Relaxed structures from a DFT study of BN adsorbed on Si-terminated MnP-type RhSi(011) (axes b < a < c)

They can include metastable forms and reference structures, such as a clean host or a free molecule. Learned potentials proposed many of the starting structures, and made any amorphous part.

A slab (BNRh48Si48), relaxed in rev-vdW-DF2 with the first 48 atoms held:
98
Lattice="13.2151 0 0 -5.5688 11.9845 0 0 0 22.5" pbc="T T F"
Si 12.645 1.027 6
Si 5.431 1.414 6
Si 7.949 4.023 6
Si 0.735 4.41 6
Si 3.253 7.019 6
Si 9.255 7.406 6
Si -1.443 10.016 6
Si 4.559 10.403 6
Rh 10.353 0.718 6.726
Rh 1.421 2.201 6.726
Rh 5.657 3.714 6.726
Rh 9.94 5.197 6.726
Rh 0.961 6.71 6.726
Rh 5.244 8.194 6.726
Rh -3.735 9.707 6.726
Rh 0.548 11.19 6.726
Rh 3.475 0.243 6.992
Rh 7.711 1.756 6.992
Rh -1.221 3.239 6.992
Rh 3.015 4.752 6.992
Rh 7.298 6.235 6.992
Rh -1.681 7.748 6.992
Rh 2.602 9.231 6.992
Rh 6.838 10.744 6.992
Si 3.701 2.543 7.718
Si 9.702 2.93 7.718
Si -0.995 5.539 7.718
Si 5.006 5.926 7.718
Si 7.524 8.535 7.718
Si 0.31 8.922 7.718
Si 2.828 11.531 7.718
Si -4.386 11.918 7.718
Si 0.161 2.173 8.795
Si 6.162 2.559 8.795
Si 8.68 5.169 8.795
Si 1.466 5.556 8.795
Si 3.984 8.165 8.795
Si -3.23 8.552 8.795
Si -0.712 11.161 8.795
Si 5.289 11.548 8.795
Rh 6.848 0.35 9.521
Rh 11.084 1.863 9.521
Rh 2.152 3.346 9.521
Rh 6.388 4.859 9.521
Rh -2.544 6.343 9.521
Rh 1.692 7.856 9.521
Rh 5.975 9.339 9.521
Rh -3.004 10.852 9.521
Rh 4.226 1.401 9.733
Rh -0.468 4.398 9.727
Rh 3.736 5.911 9.731
Rh 8.046 7.387 9.748
Rh -0.95 8.91 9.738
Rh 3.351 10.389 9.736
Rh 7.567 11.909 9.734
Rh 8.453 2.929 9.758
Si 9.119 0.707 10.507
Si 1.931 1.09 10.484
Si 4.397 3.719 10.505
Si 10.456 4.089 10.465
Si -0.265 6.701 10.496
Si 5.742 7.08 10.456
Si 8.245 9.706 10.488
Si 1.057 10.074 10.482
Si 6.971 3.767 11.594
Si 9.468 6.486 11.646
Si 5.628 0.473 11.664
Si 11.702 0.804 11.666
Si 0.937 3.489 11.672
Si 2.321 6.777 11.675
Si 4.752 9.462 11.668
Si -2.376 9.796 11.668
Rh -1.41 3.197 12.23
Rh 7.181 6.144 12.22
Rh 3.316 0.183 12.272
Rh 7.716 1.585 12.301
Rh 3.032 4.581 12.345
Rh -1.684 7.579 12.287
Rh 2.455 9.163 12.256
Rh 6.835 10.58 12.278
Rh 0.709 1.19 12.497
Rh 5.02 2.648 12.472
Rh 0.313 5.65 12.526
Rh 4.558 7.136 12.454
Rh 8.836 8.648 12.502
Rh -0.149 10.16 12.505
Rh 4.15 11.642 12.532
Rh 9.175 4.165 12.681
Si 0.554 7.954 13.049
Si -4.151 10.959 13.038
Si 9.949 1.964 13.085
Si 2.715 2.354 13.06
Si -1.991 5.349 13.085
Si 6.52 8.337 13.055
Si 1.84 11.339 13.061
Si 5.239 4.941 13.303
B 7.727 4.691 14
N 6.535 5.065 14.463

A slab (BNRh48Si48), relaxed in rev-vdW-DF2 with the first 48 atoms held:
98
Lattice="13.2151 0 0 -5.5688 11.9845 0 0 0 22.5" pbc="T T F"
Si 12.645 1.027 6
Si 5.431 1.414 6
Si 7.949 4.023 6
Si 0.735 4.41 6
Si 3.253 7.019 6
Si 9.255 7.406 6
Si -1.443 10.016 6
Si 4.559 10.403 6
Rh 10.353 0.718 6.726
Rh 1.421 2.201 6.726
Rh 5.657 3.714 6.726
Rh 9.94 5.197 6.726
Rh 0.961 6.71 6.726
Rh 5.244 8.194 6.726
Rh -3.735 9.707 6.726
Rh 0.548 11.19 6.726
Rh 3.475 0.243 6.992
Rh 7.711 1.756 6.992
Rh -1.221 3.239 6.992
Rh 3.015 4.752 6.992
Rh 7.298 6.235 6.992
Rh -1.681 7.748 6.992
Rh 2.602 9.231 6.992
Rh 6.838 10.744 6.992
Si 3.701 2.543 7.718
Si 9.702 2.93 7.718
Si -0.995 5.539 7.718
Si 5.006 5.926 7.718
Si 7.524 8.535 7.718
Si 0.31 8.922 7.718
Si 2.828 11.531 7.718
Si -4.386 11.918 7.718
Si 0.161 2.173 8.795
Si 6.162 2.559 8.795
Si 8.68 5.169 8.795
Si 1.466 5.556 8.795
Si 3.984 8.165 8.795
Si -3.23 8.552 8.795
Si -0.712 11.161 8.795
Si 5.289 11.548 8.795
Rh 6.848 0.35 9.521
Rh 11.084 1.863 9.521
Rh 2.152 3.346 9.521
Rh 6.388 4.859 9.521
Rh -2.544 6.343 9.521
Rh 1.692 7.856 9.521
Rh 5.975 9.339 9.521
Rh -3.004 10.852 9.521
Rh 4.221 1.395 9.738
Rh 8.445 2.925 9.733
Rh -0.473 4.381 9.731
Rh 3.75 5.919 9.736
Rh 3.352 10.383 9.734
Rh 7.572 11.915 9.727
Rh 8.05 7.402 9.758
Rh -0.951 8.912 9.75
Si 9.13 0.712 10.484
Si 1.929 1.085 10.496
Si 4.431 3.705 10.482
Si 10.475 4.057 10.505
Si -0.259 6.692 10.456
Si 5.754 7.069 10.507
Si 8.258 9.707 10.466
Si 1.069 10.07 10.487
Si 9.434 6.411 11.594
Si -2.367 9.821 11.646
Si 5.625 0.476 11.668
Si 11.725 0.822 11.672
Si 0.909 3.464 11.675
Si 7.012 3.806 11.664
Si 2.319 6.799 11.667
Si 4.754 9.453 11.666
Rh -1.715 7.602 12.222
Rh 6.881 10.555 12.23
Rh 3.323 0.169 12.287
Rh 7.724 1.586 12.273
Rh -1.382 3.182 12.345
Rh 3.016 4.589 12.256
Rh 7.142 6.168 12.302
Rh 2.454 9.159 12.278
Rh 0.732 1.167 12.526
Rh 5.017 2.649 12.505
Rh 9.242 4.17 12.472
Rh 0.291 5.644 12.454
Rh 4.55 7.172 12.532
Rh -0.14 10.16 12.502
Rh 4.167 11.631 12.497
Rh 8.867 8.578 12.682
Si 2.72 2.357 13.049
Si 1.859 11.34 13.038
Si 9.946 1.956 13.061
Si 5.248 4.949 13.061
Si 0.553 7.929 13.054
Si 6.545 8.353 13.085
Si -4.138 10.935 13.085
Si -1.986 5.334 13.303
B -3.264 7.486 14.002
N -2.42 6.563 14.462

A slab (BNRh48Si48), relaxed in rev-vdW-DF2 with the first 48 atoms held:
98
Lattice="13.2151 0 0 -5.5688 11.9845 0 0 0 22.5" pbc="T T F"
Si 12.645 1.027 6
Si 5.431 1.414 6
Si 7.949 4.023 6
Si 0.735 4.41 6
Si 3.253 7.019 6
Si 9.255 7.406 6
Si -1.443 10.016 6
Si 4.559 10.403 6
Rh 10.353 0.718 6.726
Rh 1.421 2.201 6.726
Rh 5.657 3.714 6.726
Rh 9.94 5.197 6.726
Rh 0.961 6.71 6.726
Rh 5.244 8.194 6.726
Rh -3.735 9.707 6.726
Rh 0.548 11.19 6.726
Rh 3.475 0.243 6.992
Rh 7.711 1.756 6.992
Rh -1.221 3.239 6.992
Rh 3.015 4.752 6.992
Rh 7.298 6.235 6.992
Rh -1.681 7.748 6.992
Rh 2.602 9.231 6.992
Rh 6.838 10.744 6.992
Si 3.701 2.543 7.718
Si 9.702 2.93 7.718
Si -0.995 5.539 7.718
Si 5.006 5.926 7.718
Si 7.524 8.535 7.718
Si 0.31 8.922 7.718
Si 2.828 11.531 7.718
Si -4.386 11.918 7.718
Si 0.161 2.173 8.795
Si 6.162 2.559 8.795
Si 8.68 5.169 8.795
Si 1.466 5.556 8.795
Si 3.984 8.165 8.795
Si -3.23 8.552 8.795
Si -0.712 11.161 8.795
Si 5.289 11.548 8.795
Rh 6.848 0.35 9.521
Rh 11.084 1.863 9.521
Rh 2.152 3.346 9.521
Rh 6.388 4.859 9.521
Rh -2.544 6.343 9.521
Rh 1.692 7.856 9.521
Rh 5.975 9.339 9.521
Rh -3.004 10.852 9.521
Rh -0.474 4.389 9.739
Rh 3.746 5.929 9.723
Rh 8.043 7.387 9.727
Rh -0.949 8.916 9.737
Rh 3.35 10.382 9.736
Rh 7.571 11.908 9.734
Rh 4.247 1.43 9.787
Rh 8.434 2.888 9.768
Si 9.127 0.693 10.48
Si 1.931 1.082 10.492
Si 4.423 3.756 10.454
Si 10.448 4.077 10.492
Si -0.264 6.701 10.477
Si 5.747 7.077 10.512
Si 8.245 9.694 10.486
Si 1.068 10.065 10.483
Si 5.633 0.408 11.645
Si 7.009 3.829 11.585
Si 11.7 0.792 11.657
Si 0.934 3.451 11.667
Si 9.431 6.45 11.664
Si 2.339 6.768 11.673
Si 4.737 9.437 11.68
Si -2.389 9.777 11.668
Rh 3.042 4.548 12.242
Rh 3.301 0.141 12.276
Rh -1.375 3.16 12.275
Rh 7.14 6.158 12.259
Rh -1.681 7.566 12.258
Rh 2.447 9.143 12.274
Rh 6.819 10.566 12.262
Rh 4.994 2.551 12.402
Rh 0.712 1.164 12.503
Rh 9.237 4.159 12.512
Rh 0.323 5.624 12.489
Rh 8.829 8.627 12.502
Rh -0.148 10.137 12.499
Rh 4.099 11.65 12.505
Rh 7.637 1.666 12.588
Rh 4.552 7.12 12.55
Si -1.987 5.34 13.044
Si 0.55 7.92 13.038
Si -4.161 10.929 13.048
Si 9.971 1.95 13.069
Si 2.712 2.343 13.082
Si 6.53 8.321 13.068
Si 1.831 11.302 13.112
Si 5.275 4.899 13.277
B 6.665 2.801 13.944
N 5.819 3.709 14.451

A slab (BNRh48Si48), relaxed in rev-vdW-DF2 with the first 48 atoms held:
98
Lattice="13.2151 0 0 -5.5688 11.9845 0 0 0 22.5" pbc="T T F"
Si 12.645 1.027 6
Si 5.431 1.414 6
Si 7.949 4.023 6
Si 0.735 4.41 6
Si 3.253 7.019 6
Si 9.255 7.406 6
Si -1.443 10.016 6
Si 4.559 10.403 6
Rh 10.353 0.718 6.726
Rh 1.421 2.201 6.726
Rh 5.657 3.714 6.726
Rh 9.94 5.197 6.726
Rh 0.961 6.71 6.726
Rh 5.244 8.194 6.726
Rh -3.735 9.707 6.726
Rh 0.548 11.19 6.726
Rh 3.475 0.243 6.992
Rh 7.711 1.756 6.992
Rh -1.221 3.239 6.992
Rh 3.015 4.752 6.992
Rh 7.298 6.235 6.992
Rh -1.681 7.748 6.992
Rh 2.602 9.231 6.992
Rh 6.838 10.744 6.992
Si 3.701 2.543 7.718
Si 9.702 2.93 7.718
Si -0.995 5.539 7.718
Si 5.006 5.926 7.718
Si 7.524 8.535 7.718
Si 0.31 8.922 7.718
Si 2.828 11.531 7.718
Si -4.386 11.918 7.718
Si 0.161 2.173 8.795
Si 6.162 2.559 8.795
Si 8.68 5.169 8.795
Si 1.466 5.556 8.795
Si 3.984 8.165 8.795
Si -3.23 8.552 8.795
Si -0.712 11.161 8.795
Si 5.289 11.548 8.795
Rh 6.848 0.35 9.521
Rh 11.084 1.863 9.521
Rh 2.152 3.346 9.521
Rh 6.388 4.859 9.521
Rh -2.544 6.343 9.521
Rh 1.692 7.856 9.521
Rh 5.975 9.339 9.521
Rh -3.004 10.852 9.521
Rh 4.23 1.397 9.73
Rh 8.44 2.921 9.744
Rh -0.471 4.391 9.726
Rh 3.744 5.917 9.73
Rh 8.047 7.389 9.731
Rh -0.94 8.921 9.745
Rh 3.354 10.393 9.74
Rh 7.568 11.911 9.731
Si 9.138 0.725 10.495
Si 1.931 1.083 10.476
Si 4.427 3.707 10.475
Si 10.465 4.068 10.473
Si -0.263 6.698 10.488
Si 5.754 7.074 10.479
Si 8.251 9.7 10.483
Si 1.071 10.072 10.495
Si 5.653 0.446 11.679
Si 11.664 0.815 11.679
Si 0.922 3.466 11.663
Si 7.011 3.798 11.653
Si 9.45 6.468 11.669
Si 2.313 6.79 11.664
Si 4.742 9.448 11.662
Si -2.386 9.781 11.663
Rh 3.325 0.168 12.252
Rh 7.707 1.586 12.26
Rh -1.371 3.171 12.262
Rh 3.022 4.577 12.262
Rh 7.147 6.162 12.256
Rh -1.673 7.575 12.268
Rh 2.443 9.153 12.278
Rh 6.838 10.575 12.257
Rh 0.712 1.169 12.489
Rh 5.023 2.638 12.483
Rh 9.239 4.159 12.46
Rh 0.326 5.638 12.509
Rh 4.546 7.158 12.499
Rh 8.839 8.637 12.507
Rh -0.162 10.15 12.504
Rh 4.125 11.609 12.471
Si 2.716 2.339 13.028
Si 5.248 4.943 13.042
Si 6.538 8.342 13.041
Si -4.149 10.949 13.037
Si -1.984 5.332 13.053
Si 0.551 7.933 13.066
Si 1.803 11.281 13.205
Si 10.006 2.018 13.274
B 8.49 0.654 14.152
N 9.44 1.37 14.797

A slab (BNRh48Si48), relaxed in rev-vdW-DF2 with the first 48 atoms held:
98
Lattice="13.2151 0 0 -5.5688 11.9845 0 0 0 22.5" pbc="T T F"
Si 12.645 1.027 6
Si 5.431 1.414 6
Si 7.949 4.023 6
Si 0.735 4.41 6
Si 3.253 7.019 6
Si 9.255 7.406 6
Si -1.443 10.016 6
Si 4.559 10.403 6
Rh 10.353 0.718 6.726
Rh 1.421 2.201 6.726
Rh 5.657 3.714 6.726
Rh 9.94 5.197 6.726
Rh 0.961 6.71 6.726
Rh 5.244 8.194 6.726
Rh -3.735 9.707 6.726
Rh 0.548 11.19 6.726
Rh 3.475 0.243 6.992
Rh 7.711 1.756 6.992
Rh -1.221 3.239 6.992
Rh 3.015 4.752 6.992
Rh 7.298 6.235 6.992
Rh -1.681 7.748 6.992
Rh 2.602 9.231 6.992
Rh 6.838 10.744 6.992
Si 3.701 2.543 7.718
Si 9.702 2.93 7.718
Si -0.995 5.539 7.718
Si 5.006 5.926 7.718
Si 7.524 8.535 7.718
Si 0.31 8.922 7.718
Si 2.828 11.531 7.718
Si -4.386 11.918 7.718
Si 0.161 2.173 8.795
Si 6.162 2.559 8.795
Si 8.68 5.169 8.795
Si 1.466 5.556 8.795
Si 3.984 8.165 8.795
Si -3.23 8.552 8.795
Si -0.712 11.161 8.795
Si 5.289 11.548 8.795
Rh 6.848 0.35 9.521
Rh 11.084 1.863 9.521
Rh 2.152 3.346 9.521
Rh 6.388 4.859 9.521
Rh -2.544 6.343 9.521
Rh 1.692 7.856 9.521
Rh 5.975 9.339 9.521
Rh -3.004 10.852 9.521
Rh 4.224 1.395 9.733
Rh 8.447 2.928 9.738
Rh 3.746 5.917 9.73
Rh 8.05 7.387 9.73
Rh -0.951 8.913 9.734
Rh 3.353 10.389 9.737
Rh 7.566 11.913 9.73
Rh -0.471 4.395 9.767
Si 9.116 0.716 10.483
Si 1.933 1.083 10.475
Si 4.425 3.707 10.48
Si 10.461 4.091 10.475
Si -0.278 6.716 10.482
Si 5.756 7.072 10.486
Si 8.254 9.698 10.477
Si 1.057 10.075 10.488
Si 5.617 0.465 11.667
Si 11.67 0.812 11.664
Si 0.923 3.469 11.66
Si 6.995 3.783 11.662
Si 9.475 6.448 11.679
Si 2.322 6.804 11.665
Si 4.747 9.444 11.659
Si -2.378 9.802 11.665
Rh 6.837 10.576 12.248
Rh 3.313 0.181 12.27
Rh 7.713 1.57 12.259
Rh -1.38 3.17 12.281
Rh 3.015 4.589 12.262
Rh 7.15 6.162 12.261
Rh -1.674 7.604 12.279
Rh 2.447 9.167 12.272
Rh 9.223 4.141 12.438
Rh 0.708 1.175 12.477
Rh 5.012 2.647 12.5
Rh 0.322 5.646 12.472
Rh 4.548 7.164 12.51
Rh 8.848 8.639 12.496
Rh -0.153 10.165 12.508
Rh 4.143 11.621 12.483
Si 2.706 2.354 13.041
Si 5.246 4.953 13.044
Si 6.549 8.343 13.038
Si -4.158 10.947 13.036
Si 0.557 7.951 13.059
Si 1.836 11.341 13.064
Si -1.964 5.444 13.195
Si 9.864 1.871 13.253
B 10.68 3.847 14.167
N 10.646 2.581 14.641
